Relaxed point defects in BaIr2Al2O7 (P63/m)

Each is one defect in a periodic cell, named by the atoms that it adds and removes. Nearby atoms may have rearranged, and its site needn't be the most stable one. Unless it was free, the lattice is the bulk crystal's, which may come from another functional.

O in place of one Ba atom (Al16Ba7Ir16O57, charge -4), loosely relaxed in r2SCAN:
96
Lattice="10.4184 0 0 5.2092 9.0226 0 0 0 13.3214" pbc="T T T"
Ir 2.645 1.477 0.01
Ir 7.857 1.484 0.021
Ir 5.243 5.983 0.062
O 9.427 4.446 0.866
O 4.422 1.447 1.086
O 9.614 1.472 1.054
O 1.735 2.997 1.057
O 6.998 2.98 1.116
O 4.268 4.456 1.09
O 7.017 6.035 1.118
O 12.17 6.013 1.103
O 4.364 7.539 1.117
O 9.586 7.543 1.067
O 6.972 8.985 1.116
O 12.21 8.97 1.146
Al 0.039 0.028 1.61
Al 12.946 4.478 1.6
Al 10.483 8.984 1.578
Al 7.886 4.552 1.935
Ba 4.937 2.891 3.328
O 6.718 4.418 3.327
O 2.678 4.596 3.328
O 8.905 5.203 3.329
Ba 13.113 7.444 3.329
Ba 7.877 7.506 3.329
O 5.196 8.859 3.328
O 10.458 8.964 3.327
Al 7.884 4.553 4.72
Al 0.038 0.028 5.046
Al 12.944 4.477 5.057
Al 10.482 8.984 5.076
O 6.996 2.978 5.538
O 7.015 6.034 5.538
O 4.363 7.538 5.538
O 6.971 8.984 5.539
O 12.21 8.97 5.507
O 4.422 1.446 5.569
O 9.613 1.472 5.601
O 1.733 2.997 5.6
O 4.267 4.456 5.566
O 12.168 6.013 5.554
O 9.585 7.543 5.589
O 9.421 4.446 5.795
Ir 2.644 1.477 6.645
Ir 7.855 1.483 6.634
Ir 5.242 5.982 6.593
Ir 5.257 2.997 6.669
Ir 10.424 2.975 6.728
Ir 10.415 5.984 6.669
Ir 7.845 7.499 6.703
Ir 13.065 7.498 6.696
O 3.52 0.002 7.845
O 0.951 1.429 7.826
O 6.119 1.482 7.807
O 3.494 2.967 7.826
O 6.116 4.518 7.79
O 3.522 5.975 7.813
O 6.084 7.459 7.794
O 11.32 7.52 7.815
O 13.943 8.995 7.838
O 8.684 2.925 7.885
O 11.312 4.514 7.859
O 8.724 6.024 7.882
Al 2.639 4.482 8.231
Al 7.861 4.481 8.192
Al 5.257 8.976 8.233
Al 10.46 9.016 8.237
Ba 2.639 1.48 9.988
Ba 7.841 1.469 9.987
O 2.675 4.482 9.988
O 7.815 4.487 9.989
Ba 5.275 5.957 9.988
Ba 10.457 6.012 9.988
O 5.288 8.957 9.988
O 10.476 9.019 9.988
Al 2.64 4.482 11.745
Al 5.257 8.977 11.743
Al 10.461 9.016 11.738
Al 7.861 4.481 11.785
O 3.521 0.002 12.132
O 0.951 1.43 12.15
O 8.686 2.927 12.093
O 11.314 4.515 12.12
O 8.725 6.022 12.096
O 13.943 8.995 12.137
O 6.121 1.483 12.169
O 3.496 2.967 12.151
O 6.117 4.518 12.188
O 3.523 5.975 12.165
O 6.085 7.46 12.182
O 11.321 7.52 12.161
Ir 10.426 2.975 13.25
Ir 5.259 2.997 13.308
Ir 10.416 5.984 13.309
Ir 7.846 7.498 13.273
Ir 13.066 7.498 13.28

O in place of one Ba atom (Al16Ba7Ir16O57, charge -3, atomic moments summing to 1 μB), loosely relaxed in r2SCAN:
96
Lattice="10.4184 0 0 5.2092 9.0226 0 0 0 13.3214" pbc="T T T"
Ir 2.635 1.485 0.013
Ir 7.858 1.485 0.021
Ir 10.424 5.984 0.004
Ir 5.243 5.988 0.058
O 9.483 4.441 0.91
O 4.413 1.445 1.079
O 9.605 1.484 1.077
O 1.732 2.994 1.087
O 7.008 2.994 1.104
O 4.28 4.452 1.081
O 7.024 6.025 1.109
O 12.171 6.01 1.113
O 4.354 7.543 1.103
O 9.58 7.538 1.071
O 6.964 8.986 1.109
O 12.203 8.975 1.136
Al 0.033 0.027 1.612
Al 12.96 4.48 1.605
Al 10.477 8.983 1.577
Al 7.884 4.555 1.948
Ba 4.943 2.895 3.328
O 6.713 4.411 3.328
O 2.699 4.602 3.328
O 8.916 5.201 3.328
Ba 7.868 7.501 3.328
Ba 13.109 7.453 3.328
O 5.198 8.847 3.328
O 10.455 8.97 3.327
Al 7.883 4.555 4.708
Al 0.033 0.027 5.044
Al 12.959 4.48 5.051
Al 10.476 8.983 5.076
O 7.024 6.025 5.547
O 12.171 6.01 5.543
O 6.964 8.985 5.547
O 12.202 8.975 5.518
O 4.413 1.445 5.575
O 9.604 1.483 5.58
O 1.731 2.994 5.569
O 7.008 2.993 5.552
O 4.279 4.452 5.575
O 4.354 7.543 5.553
O 9.58 7.538 5.584
O 9.481 4.441 5.747
Ir 2.635 1.485 6.642
Ir 7.857 1.485 6.635
Ir 5.243 5.988 6.597
Ir 5.26 2.988 6.672
Ir 10.435 2.972 6.699
Ir 10.423 5.984 6.652
Ir 7.846 7.499 6.705
Ir 13.053 7.493 6.698
O 3.51 0.015 7.837
O 0.93 1.436 7.817
O 6.128 1.478 7.81
O 3.495 2.968 7.822
O 6.118 4.515 7.78
O 11.319 4.506 7.829
O 3.524 5.976 7.809
O 6.087 7.46 7.8
O 11.3 7.513 7.813
O 13.936 8.992 7.83
O 8.706 2.938 7.866
O 8.734 6.009 7.861
Al 2.643 4.482 8.23
Al 7.858 4.48 8.199
Al 5.249 8.972 8.233
Al 10.451 9.018 8.237
Ba 2.631 1.482 9.988
Ba 7.847 1.467 9.988
O 2.656 4.486 9.988
O 7.813 4.486 9.989
Ba 5.271 5.958 9.988
Ba 10.459 6.004 9.988
O 5.276 8.966 9.988
O 10.464 9.017 9.987
Al 2.643 4.482 11.745
Al 5.249 8.972 11.742
Al 10.451 9.019 11.737
Al 7.858 4.48 11.778
O 3.51 0.015 12.14
O 8.706 2.939 12.111
O 11.321 4.506 12.148
O 8.735 6.009 12.116
O 13.936 8.993 12.147
O 0.929 1.436 12.16
O 6.128 1.478 12.167
O 3.495 2.968 12.154
O 6.118 4.515 12.198
O 3.524 5.976 12.168
O 6.086 7.461 12.177
O 11.3 7.513 12.164
Ir 5.26 2.989 13.304
Ir 10.436 2.972 13.278
Ir 7.846 7.499 13.271
Ir 13.054 7.493 13.279

O in place of one Al atom (Al15Ba8Ir16O57, charge -1, atomic moments summing to 1.9 μB), loosely relaxed in r2SCAN:
96
Lattice="10.4184 0 0 5.2092 9.0226 0 0 0 13.3214" pbc="T T T"
Ir 2.621 1.51 0.03
Ir 5.183 5.945 0.018
O 6.828 3.087 1.03
O 12.083 9.017 1.032
O 4.385 1.555 1.082
O 9.196 1.956 1.12
O 12.118 3.055 1.067
O 4.289 4.451 1.099
O 9.524 4.556 1.074
O 6.967 6.001 1.087
O 12.118 6.018 1.117
O 4.188 7.204 1.057
O 9.543 7.546 1.122
O 7.255 9.013 1.077
Al 5.188 0.017 1.582
Al 7.813 4.493 1.573
Al 12.982 4.532 1.597
O 9.743 0.799 1.817
Ba 13.449 8.016 3.215
O 5.21 0.123 3.313
Ba 10.644 2.584 3.327
Ba 5.204 3.015 3.348
O 2.662 4.378 3.321
O 7.713 4.463 3.307
Ba 7.605 7.545 3.312
O 5.476 8.771 3.64
Al 7.872 4.455 5.045
Al 2.626 4.55 5.055
Al 10.415 8.988 5.051
Al 5.313 8.932 5.312
O 6.969 2.971 5.532
O 9.609 4.398 5.46
O 4.362 4.496 5.544
O 12.219 6.069 5.471
O 9.509 7.508 5.481
O 12.133 8.973 5.545
O 9.614 1.43 5.63
O 4.369 1.475 5.571
O 1.793 3.05 5.598
O 7.036 5.952 5.578
O 4.327 7.489 5.669
O 7.042 9.002 5.717
Ir 10.443 5.981 6.541
Ir 2.646 1.52 6.721
Ir 7.832 1.454 6.656
Ir 5.24 2.988 6.695
Ir 10.461 2.974 6.706
Ir 5.257 5.988 6.671
Ir 7.857 7.468 6.741
Ir 13.018 7.503 6.717
O 11.328 4.545 7.744
O 8.762 5.894 7.745
O 11.204 7.493 7.744
O 6.099 1.471 7.806
O 8.701 2.932 7.805
O 6.122 4.481 7.81
O 3.527 6.006 7.802
O 8.671 9.021 7.843
O 0.901 1.478 7.89
O 3.523 3.036 7.861
O 6.089 7.5 7.867
O 13.922 9.013 7.87
Al 7.853 4.449 8.203
Al 2.625 4.527 8.213
Al 10.409 9.008 8.208
Al 5.23 9.003 8.34
O 7.861 4.494 9.942
Ba 10.413 6.019 9.922
Ba 2.6 1.503 10
Ba 7.817 1.474 9.985
O 12.977 4.587 9.956
Ba 5.216 5.995 9.972
O 10.398 8.979 9.95
O 5.221 8.988 10.092
Al 7.821 4.515 11.676
Al 12.974 4.546 11.692
Al 10.391 9.019 11.686
Al 5.197 8.998 11.868
O 5.991 1.524 12.053
O 3.372 3.038 12.097
O 8.629 3.016 12.144
O 6.096 4.519 12.071
O 11.265 4.575 12.137
O 8.684 5.996 12.108
O 11.254 7.547 12.126
O 3.48 0.025 12.186
O 8.657 0.009 12.234
O 3.474 5.981 12.186
O 0.879 1.474 12.252
O 6.057 7.466 12.25
Ir 5.14 3.037 13.188
Ir 7.698 1.562 13.266
Ir 10.362 3.056 13.264
Ir 10.398 6.055 13.305
Ir 7.846 7.522 13.299
Ir 13 7.479 13.295

O in place of one Al atom (Al15Ba8Ir16O57, charge -3), loosely relaxed in r2SCAN:
96
Lattice="10.4184 0 0 5.2092 9.0226 0 0 0 13.3214" pbc="T T T"
Ir 2.641 1.568 0.036
Ir 5.192 5.956 0.039
Ir 12.976 7.486 0.008
Ir 7.844 7.555 0.03
O 6.811 0.028 1.012
O 12.152 3.169 0.998
O 4.403 1.596 1.088
O 9.258 1.886 1.086
O 6.854 3.096 1.058
O 4.331 4.422 1.095
O 9.51 4.557 1.099
O 6.967 6.012 1.108
O 12.074 6.046 1.145
O 9.56 7.501 1.148
O 4.095 7.033 1.244
O 2.232 0.071 1.274
O 9.937 0.598 1.331
Al 5.107 0.023 1.575
Al 7.808 4.517 1.578
Al 13.041 4.628 1.588
Ba 10.856 2.335 3.129
Ba 13.434 8.134 3.121
O 5.213 0.14 3.318
Ba 5.2 3.029 3.297
O 2.68 4.35 3.316
O 7.677 4.484 3.317
Ba 7.546 7.526 3.271
O 5.427 8.842 3.664
Al 7.876 4.452 5.041
Al 13.033 4.548 5.04
Al 10.399 8.997 5.046
Al 5.277 8.949 5.342
O 6.959 2.977 5.538
O 9.613 4.412 5.453
O 12.211 6.067 5.475
O 9.493 7.517 5.486
O 4.357 1.486 5.577
O 9.586 1.46 5.609
O 1.78 3.043 5.576
O 4.347 4.503 5.564
O 7.033 5.939 5.606
O 12.114 8.977 5.556
O 14.739 7.486 5.673
O 7.014 9.006 5.726
Ir 10.435 5.988 6.543
Ir 2.629 1.526 6.723
Ir 7.818 1.462 6.658
Ir 5.23 2.995 6.707
Ir 10.453 2.985 6.688
Ir 5.249 5.992 6.695
Ir 7.844 7.474 6.749
Ir 13.009 7.508 6.717
O 11.335 4.55 7.735
O 11.197 7.502 7.749
O 3.449 0.009 7.843
O 6.089 1.473 7.818
O 8.689 2.954 7.781
O 6.104 4.488 7.842
O 8.756 5.91 7.75
O 3.521 6.024 7.815
O 0.882 1.48 7.89
O 3.509 3.037 7.865
O 6.082 7.508 7.896
O 13.925 9.018 7.867
Al 2.628 4.538 8.228
Al 7.843 4.464 8.21
Al 10.396 9.012 8.222
Al 5.223 9.012 8.385
O 7.905 4.485 9.938
Ba 7.838 1.494 10.009
O 12.982 4.626 9.959
Ba 10.409 6.024 9.959
O 10.36 8.969 9.956
Ba 2.581 1.471 10.068
Ba 5.188 6.069 10.082
O 15.623 9.018 10.133
Al 7.824 4.54 11.678
Al 12.982 4.538 11.705
Al 10.406 9.013 11.703
Al 10.376 0.035 11.988
O 6.029 1.515 12.005
O 3.427 3.043 12.031
O 6.108 4.541 12.033
O 8.629 3.032 12.139
O 11.259 4.564 12.083
O 8.66 6.03 12.088
O 11.256 7.527 12.096
O 3.518 0.047 12.242
O 8.601 0.03 12.183
O 11.296 1.546 12.208
O 3.447 5.967 12.239
O 6.031 7.545 12.294
Ir 5.181 3.038 13.155
Ir 7.697 1.573 13.258
Ir 10.363 3.092 13.251
Ir 10.387 6.045 13.292

O in place of one Al atom (Al15Ba8Ir16O57, charge -5), loosely relaxed in r2SCAN:
96
Lattice="10.4184 0 0 5.2092 9.0226 0 0 0 13.3214" pbc="T T T"
Ir 12.904 7.457 0.041
Ir 2.679 1.622 0.058
Ir 7.673 1.62 0.093
Ir 10.337 3.193 0.076
Ir 5.167 5.927 0.104
Ir 7.855 7.559 0.07
O 12.254 3.333 0.899
O 6.667 0.013 0.95
O 4.474 1.688 0.997
O 6.678 3.12 1.009
O 4.362 4.317 1.008
O 7.035 5.881 1.044
O 9.563 4.769 1.062
O 11.913 6.037 1.062
O 9.609 7.45 1.073
O 10.204 0.178 1.33
O 2.599 0.117 1.431
O 14.223 6.647 1.433
Al 4.933 0.048 1.545
O 8.967 2.46 1.497
Al 7.949 4.255 1.583
Al 13.149 4.855 1.57
Ba 11.208 1.911 2.826
Ba 13.571 8.545 2.928
Ba 7.614 7.302 3.239
O 5.123 0.181 3.287
Ba 5.179 3.053 3.289
O 2.77 4.414 3.279
O 7.632 4.438 3.313
O 5.555 8.56 3.693
Al 7.864 4.407 5.032
Al 13.015 4.534 4.998
Al 10.402 8.986 5.008
Al 5.318 8.866 5.322
O 9.592 4.435 5.449
O 9.604 1.392 5.508
O 1.782 3.014 5.509
O 6.922 2.969 5.543
O 12.163 6.018 5.487
O 9.524 7.492 5.462
O 12.117 8.948 5.5
O 4.41 1.477 5.594
O 4.308 4.447 5.6
O 7.03 5.898 5.606
O 4.296 7.443 5.665
O 7.069 9.017 5.672
Ir 7.824 1.438 6.607
Ir 10.444 2.959 6.604
Ir 10.414 5.967 6.563
Ir 2.651 1.523 6.693
Ir 5.234 5.955 6.689
Ir 7.855 7.463 6.707
Ir 12.989 7.478 6.684
Ir 5.232 2.981 6.763
O 8.689 2.932 7.727
O 11.322 4.49 7.723
O 3.46 0.002 7.796
O 0.887 1.474 7.766
O 8.707 5.891 7.768
O 3.504 6.007 7.795
O 6.093 7.481 7.799
O 11.181 7.521 7.752
O 13.894 8.996 7.778
O 6.158 1.469 7.852
O 3.491 3.008 7.92
O 6.092 4.49 7.905
Al 5.19 0.022 8.233
Al 7.831 4.417 8.241
Al 2.623 4.518 8.242
Al 5.214 9.001 8.208
O 10.414 0.001 9.914
Ba 10.393 6.035 9.908
O 8.046 4.34 9.962
O 12.96 4.773 9.957
O 10.209 8.969 9.951
Ba 2.367 1.2 10.141
Ba 8.196 1.477 10.144
Ba 4.998 6.387 10.184
Al 5.243 0.032 11.674
Al 12.923 4.491 11.686
Al 7.781 4.603 11.672
O 6.18 1.498 11.926
O 3.348 2.965 11.894
O 6.052 4.681 11.932
O 11.183 4.475 11.975
O 8.555 6.155 11.97
O 11.354 7.574 11.955
O 3.589 0.067 12.336
O 13.797 5.887 12.345
O 8.65 0.05 12.354
O 11.229 1.545 12.378
O 8.547 3.172 12.378
O 5.99 7.604 12.425
Al 10.346 0.073 12.991
Ir 5.177 3.05 12.996
Ir 10.361 6.083 13.129

O in place of one Al atom (Al15Ba8Ir16O57, charge -2, atomic moments summing to 0.9 μB), loosely relaxed in r2SCAN:
96
Lattice="10.4184 0 0 5.2092 9.0226 0 0 0 13.3214" pbc="T T T"
Ir 2.617 1.519 0.024
Ir 5.202 5.948 -0.001
O 6.826 3.079 1.046
O 12.068 9.013 1.027
O 2.033 -0.001 1.094
O 4.382 1.539 1.081
O 12.132 3.066 1.081
O 4.313 4.439 1.083
O 9.544 4.553 1.109
O 6.98 5.982 1.07
O 12.139 6.017 1.118
O 4.202 7.22 1.06
O 9.546 7.523 1.111
O 9.154 2 1.163
Al 5.169 -0.001 1.571
Al 7.822 4.483 1.567
Al 13.017 4.542 1.584
O 9.636 0.877 1.986
Ba 13.433 7.98 3.188
O 5.206 0.109 3.308
Ba 10.637 2.672 3.329
Ba 5.21 3.002 3.312
O 2.692 4.401 3.319
O 7.709 4.467 3.306
Ba 7.585 7.55 3.255
O 5.457 8.732 3.626
Al 7.861 4.462 5.041
Al 10.41 8.985 5.044
Al 2.645 4.557 5.053
Al 5.305 8.936 5.289
O 6.966 2.973 5.526
O 9.6 4.405 5.457
O 4.375 4.5 5.549
O 12.221 6.064 5.478
O 9.505 7.506 5.48
O 12.126 8.969 5.548
O 9.616 1.437 5.623
O 4.371 1.478 5.566
O 1.8 3.061 5.592
O 7.028 5.955 5.581
O 4.328 7.494 5.684
O 7.034 9.008 5.708
Ir 10.439 5.983 6.544
Ir 7.831 1.455 6.649
Ir 2.646 1.523 6.714
Ir 5.242 2.988 6.696
Ir 10.462 2.979 6.7
Ir 5.258 5.991 6.684
Ir 7.852 7.474 6.735
Ir 13.017 7.505 6.722
O 11.329 4.546 7.744
O 8.757 5.902 7.748
O 11.202 7.488 7.747
O 3.46 0.003 7.833
O 6.1 1.466 7.805
O 8.703 2.935 7.792
O 6.125 4.479 7.82
O 3.526 6.01 7.813
O 0.902 1.485 7.882
O 3.523 3.035 7.86
O 6.09 7.507 7.877
O 13.916 9.019 7.868
Al 7.857 4.449 8.207
Al 2.627 4.527 8.218
Al 10.406 9.004 8.21
Al 5.226 9.012 8.337
O 7.89 4.471 9.944
Ba 10.416 6.004 9.947
O 10.384 8.968 9.947
Ba 2.592 1.495 10.026
Ba 7.821 1.478 10.003
O 12.972 4.588 9.956
Ba 5.219 6.007 10.008
O 15.623 9.02 10.086
Al 7.829 4.507 11.684
Al 12.989 4.538 11.696
Al 10.386 8.998 11.688
Al 15.611 9.009 11.873
O 6.01 1.492 12.036
O 3.402 3.035 12.067
O 6.104 4.491 12.052
O 11.281 4.537 12.136
O 8.701 5.977 12.107
O 11.245 7.52 12.102
O 3.477 0.028 12.18
O 8.653 0.024 12.225
O 0.867 1.485 12.246
O 8.637 3.013 12.164
O 3.474 5.983 12.176
O 6.05 7.487 12.207
Ir 5.154 3.014 13.175
Ir 7.697 1.559 13.277
Ir 10.368 3.047 13.292
Ir 10.414 6.034 13.304
Ir 7.839 7.514 13.289
Ir 13 7.485 13.287

O in place of one Ir atom (Al16Ba8Ir15O57, charge -3, atomic moments summing to 1.8 μB), loosely relaxed in r2SCAN:
96
Lattice="10.4184 0 0 5.2092 9.0226 0 0 0 13.3214" pbc="T T T"
Ir 2.494 1.598 0.006
Ir 5.231 5.993 0.008
Ir 10.448 6.021 0.177
Ir 8.165 1.785 0.32
O 9.205 3.353 0.8
O 6.878 0.129 0.903
O 1.622 0.002 1.014
O 9.568 7.732 0.97
O 4.304 1.599 1.147
O 6.843 3.063 1.116
O 4.421 4.496 1.147
O 7.009 5.957 1.078
O 12.267 6.089 1.114
O 4.298 7.441 1.103
O 1.893 3.044 1.307
Al 5.225 0.146 1.506
Al 2.69 4.549 1.588
Al 8.038 4.505 1.557
Al 5.196 8.859 1.695
O 9.141 1.012 1.946
O 9.642 5.392 1.855
Ba 10.452 3.032 3.082
Ba 7.97 7.356 3.209
O 5.291 0.028 3.272
Ba 5.243 3.084 3.272
O 7.702 4.396 3.327
O 2.745 4.686 3.34
Ba 13.049 7.643 3.251
O 5.506 8.553 3.39
Al 5.233 0.004 5.024
Al 7.827 4.431 5.054
Al 2.632 4.53 5.059
Al 5.311 8.918 5.073
O 9.633 1.411 5.483
O 4.376 1.498 5.495
O 12.161 3.032 5.483
O 9.564 4.417 5.476
O 7.006 5.957 5.533
O 12.191 6.026 5.507
O 9.57 7.529 5.473
O 7.03 8.988 5.548
O 12.162 8.972 5.508
O 6.933 2.963 5.555
O 4.356 4.449 5.566
O 4.344 7.487 5.565
Ir 2.625 1.51 6.619
Ir 7.85 1.452 6.622
Ir 5.243 5.975 6.641
Ir 10.426 5.969 6.57
Ir 5.222 2.962 6.705
Ir 10.439 2.953 6.658
Ir 7.853 7.477 6.664
Ir 13.04 7.49 6.677
O 3.473 0.012 7.748
O 8.72 5.921 7.727
O 11.262 7.448 7.742
O 6.109 1.403 7.789
O 0.917 1.459 7.814
O 8.688 2.937 7.821
O 3.449 3.027 7.799
O 6.104 4.475 7.813
O 11.287 4.504 7.759
O 3.506 5.983 7.788
O 6.104 7.49 7.78
O 13.938 9.002 7.765
Al 13.008 4.519 8.248
Al 10.399 8.937 8.204
Al 7.84 4.458 8.251
Al 5.236 8.993 8.252
O 10.324 8.769 9.934
Ba 2.706 1.584 10.048
O 12.976 4.559 9.998
O 7.855 4.678 9.979
Ba 5.218 6.007 10.006
Ba 10.362 5.966 10.016
O 15.521 8.887 9.984
Ba 7.726 1.243 10.094
Al 0.103 0.023 11.736
Al 7.781 4.468 11.733
Al 10.272 8.982 11.7
O 5.698 1.556 11.819
Al 12.961 4.605 11.775
O 8.189 2.803 11.938
O 0.987 1.477 11.975
O 3.331 0.029 12.126
O 6.042 4.549 12.117
O 6.069 7.46 12.132
O 3.377 3.11 12.226
O 11.289 4.791 12.224
O 3.507 6.06 12.179
O 11.22 7.513 12.17
O 8.726 5.909 12.304
O 8.887 0.179 12.407
Ir 5.199 2.996 13.219
Ir 13.041 7.615 13.247
Ir 7.794 7.522 13.255

O in place of one Ir atom (Al16Ba8Ir15O57, charge -2, atomic moments summing to 0.9 μB), loosely relaxed in r2SCAN:
96
Lattice="10.4184 0 0 5.2092 9.0226 0 0 0 13.3214" pbc="T T T"
Ir 2.509 1.579 0.027
Ir 7.978 1.698 0.191
Ir 10.454 5.996 0.156
O 9.049 3.282 0.747
O 7.011 5.962 1.044
O 9.598 7.696 0.988
O 6.95 0.083 1.055
O 4.354 4.488 1.084
O 12.25 6.074 1.124
O 4.322 7.43 1.094
O 6.9 8.994 1.051
O 4.305 1.578 1.183
O 6.768 2.98 1.166
O 1.862 3.013 1.315
Al 5.229 0.122 1.55
O 9.2 1.085 1.646
Al 2.643 4.527 1.592
Al 7.975 4.472 1.551
Al 5.217 8.872 1.62
O 9.629 5.282 1.78
Ba 10.413 3.004 3.067
Ba 7.94 7.373 3.222
O 5.267 0.004 3.298
Ba 5.18 3.088 3.313
O 7.666 4.424 3.318
O 2.73 4.682 3.341
Ba 13.066 7.588 3.288
O 5.408 8.698 3.351
Al 5.229 0.001 5.046
Al 7.816 4.456 5.05
Al 13.023 4.53 5.065
Al 5.287 8.958 5.063
O 4.378 1.502 5.51
O 9.614 1.453 5.455
O 6.922 2.986 5.542
O 12.153 3.019 5.474
O 9.557 4.456 5.473
O 6.998 5.983 5.533
O 12.177 6.032 5.519
O 9.556 7.535 5.492
O 7.008 8.988 5.532
O 12.165 8.977 5.507
O 4.326 4.469 5.574
O 4.336 7.511 5.558
Ir 2.619 1.508 6.616
Ir 7.847 1.475 6.596
Ir 10.43 2.974 6.64
Ir 5.231 5.993 6.639
Ir 10.42 5.992 6.593
Ir 5.214 2.983 6.702
Ir 7.843 7.494 6.675
Ir 13.031 7.5 6.686
O 13.943 9.022 7.741
O 3.48 0.019 7.781
O 6.122 1.444 7.764
O 0.896 1.463 7.784
O 3.444 3.015 7.801
O 8.677 2.969 7.789
O 6.096 4.5 7.809
O 11.286 4.51 7.761
O 3.503 5.993 7.799
O 8.714 5.957 7.755
O 6.099 7.488 7.792
O 11.25 7.488 7.784
Al 7.834 4.483 8.241
Al 13.011 4.518 8.243
Al 5.234 8.991 8.231
Al 10.412 9.001 8.232
Ba 7.796 1.308 9.978
Ba 2.603 1.549 10.029
O 12.976 4.547 9.992
O 7.853 4.635 9.978
Ba 5.226 5.99 10.011
Ba 10.377 5.982 10.012
O 15.537 8.925 9.973
O 10.424 9.017 9.989
Al 0.071 0.013 11.733
Al 7.817 4.449 11.736
Al 12.966 4.576 11.763
Al 10.395 9.013 11.759
O 8.33 2.792 11.896
O 0.979 1.434 12.044
O 6.074 4.501 12.142
O 6.078 7.47 12.144
O 3.446 0.072 12.15
O 6.139 1.412 12.25
O 3.383 3.062 12.18
O 11.293 4.756 12.215
O 3.493 6.049 12.179
O 11.247 7.49 12.165
O 8.807 0.144 12.335
O 8.745 5.907 12.273
Ir 7.831 7.522 13.242
Ir 5.175 2.985 13.264
Ir 5.234 5.979 13.31
Ir 13.043 7.583 13.27

O in place of one Ir atom (Al16Ba8Ir15O57, charge -4, atomic moments summing to 0.9 μB), loosely relaxed in r2SCAN:
96
Lattice="10.4184 0 0 5.2092 9.0226 0 0 0 13.3214" pbc="T T T"
Ir 2.507 1.597 0.004
Ir 5.233 5.994 0.008
Ir 10.442 6.068 0.179
Ir 8.189 1.78 0.311
O 9.215 3.333 0.792
O 6.867 0.129 0.888
O 1.607 0.017 1.018
O 9.521 7.751 1.029
O 4.311 1.61 1.149
O 6.856 3.062 1.11
O 4.417 4.501 1.146
O 7.004 5.949 1.082
O 12.275 6.103 1.113
O 4.305 7.445 1.109
O 1.909 3.035 1.319
Al 5.218 0.147 1.502
Al 8.058 4.502 1.565
Al 2.678 4.558 1.572
Al 5.19 8.866 1.71
O 9.609 5.378 1.949
O 9.119 0.999 1.988
Ba 10.45 3.072 3.054
Ba 7.995 7.319 3.197
Ba 13.034 7.648 3.22
O 5.305 0.055 3.275
Ba 5.239 3.087 3.255
O 7.651 4.371 3.337
O 2.747 4.688 3.333
O 5.515 8.529 3.397
Al 5.232 0.011 5.022
Al 2.632 4.534 5.049
Al 7.818 4.421 5.054
Al 5.31 8.915 5.067
O 9.634 1.407 5.493
O 4.371 1.501 5.496
O 12.16 3.039 5.485
O 9.554 4.415 5.483
O 7.006 5.95 5.542
O 12.191 6.026 5.507
O 9.575 7.535 5.478
O 12.161 8.973 5.51
O 6.931 2.953 5.562
O 4.354 4.449 5.564
O 4.343 7.485 5.568
O 7.025 8.99 5.553
Ir 7.85 1.449 6.627
Ir 2.621 1.511 6.617
Ir 5.242 5.972 6.64
Ir 10.425 5.968 6.574
Ir 5.221 2.962 6.704
Ir 10.438 2.955 6.661
Ir 7.853 7.476 6.662
Ir 13.039 7.491 6.676
O 3.468 0.013 7.739
O 8.721 5.923 7.726
O 11.263 7.448 7.742
O 6.104 1.401 7.787
O 0.917 1.461 7.82
O 8.687 2.937 7.826
O 3.448 3.026 7.789
O 6.108 4.473 7.811
O 11.288 4.505 7.763
O 3.504 5.984 7.782
O 6.104 7.489 7.777
O 13.941 9 7.767
Al 13.011 4.518 8.244
Al 10.393 8.934 8.2
Al 7.844 4.462 8.257
Al 5.238 8.991 8.254
O 10.298 8.787 9.923
O 13.022 4.544 9.987
O 7.844 4.691 9.977
Ba 5.215 6 10.014
O 15.517 8.873 9.98
Ba 7.713 1.222 10.113
Ba 2.735 1.594 10.064
Ba 10.38 5.953 10.08
Al 0.114 0.02 11.732
Al 7.78 4.477 11.737
Al 10.283 8.974 11.698
O 5.681 1.562 11.805
Al 12.956 4.603 11.772
O 8.162 2.807 11.916
O 1.002 1.468 11.96
O 3.341 0.015 12.13
O 6.038 4.553 12.111
O 6.068 7.455 12.117
O 11.277 7.534 12.09
O 3.388 3.112 12.224
O 11.303 4.753 12.191
O 3.515 6.058 12.172
O 8.705 5.927 12.297
O 8.899 0.184 12.395
Ir 5.202 3.002 13.216
Ir 13.049 7.616 13.238
Ir 7.782 7.523 13.267
